Relaxed crystal structures

MgGe (P4/mmm), relaxed in r2SCAN:
{"group": "P4/mmm", "cell": {"a": 3.091, "c": 3.926}, "sites": [["Ge", "1a", 0, 0, 0], ["Mg", "1d", 0.5, 0.5, 0.5]]}

LiGe (P4/mmm), relaxed in PBEsol:
{"group": "P4/mmm", "cell": {"a": 2.733, "c": 4.091}, "sites": [["Ge", "1a", 0, 0, 0], ["Li", "1d", 0.5, 0.5, 0.5]]}

LiGe (I41/a), relaxed in PBEsol:
{"group": "I4_1/a", "origin": 2, "cell": {"a": 9.743, "c": 5.673}, "sites": [["Ge", "16f", 0.1062, 0.9472, 0.6108], ["Li", "16f", 0.0791, 0.8869, 0.0786]]}

LiGe (I41/amd), relaxed in r2SCAN:
{"group": "I4_1/amd", "origin": 1, "cell": {"a": 3.986, "c": 7.98}, "sites": [["Ge", "4a", 0, 0, 0], ["Li", "4b", 0, 0, 0.5]]}

NaGe (P4/mmm), relaxed in r2SCAN:
{"group": "P4/mmm", "cell": {"a": 2.918, "c": 4.732}, "sites": [["Ge", "1a", 0, 0, 0], ["Na", "1d", 0.5, 0.5, 0.5]]}
